Relaxed structures from a DFT study of cleavage through a sheet of interstitial H in the (0001) plane of Ru (P63/mmc); 31.58 H per nm² or 2 per primitive cell of the plane, neutral cell, cut between atomic planes 2.13 Å apart

They can include metastable forms, forms that only their symmetry keeps from distorting, and reference structures, such as a clean host or a free molecule. Many lattices were held, and may come from another functional. Learned potentials proposed many of the starting structures, and made any amorphous part.

A slab (2 H and 8 Ru atoms), relaxed in r2SCAN with the first 2 atoms held:
10
Lattice="2.7042 0 0 1.3521 2.3419 0 0 0 27.4" pbc="T T F"
Ru 1.353 0.781 12.641
Ru 2.705 1.561 14.771
H 0.001 0 5.244
Ru 2.705 1.561 6.283
Ru 1.353 0.781 8.383
Ru 2.705 1.561 10.509
Ru 1.353 0.781 16.903
Ru 2.705 1.561 19.029
Ru 1.353 0.781 21.129
H 0.001 0 22.168

A periodic cell of the crystal with a sheet of the guest (2 H and 8 Ru atoms), relaxed in r2SCAN:
10
Lattice="2.7042 0 0 1.3521 2.3419 0 0 0 17.8579" pbc="T T T"
H 3.944 2.298 0.549
Ru 2.592 1.518 1.377
Ru 1.24 0.737 3.527
Ru 2.592 1.518 5.626
Ru 1.24 0.737 7.752
Ru 2.592 1.518 9.883
Ru 1.24 0.737 12.01
Ru 2.592 1.518 14.117
Ru 1.24 0.737 16.219
H 2.592 1.518 17.26

A periodic cell of the crystal with a sheet of the guest (2 H and 8 Ru atoms), relaxed in r2SCAN:
10
Lattice="2.7042 0 0 1.3521 2.3419 0 0 0 17.4281" pbc="T T T"
Ru 2.605 1.493 1.046
H 3.957 2.273 2.231
Ru 1.253 0.712 3.407
Ru 2.605 1.493 5.519
Ru 1.253 0.712 7.629
Ru 2.605 1.493 9.76
Ru 1.253 0.712 11.891
Ru 2.605 1.493 14
Ru 1.253 0.712 16.112
H 3.957 2.273 17.289
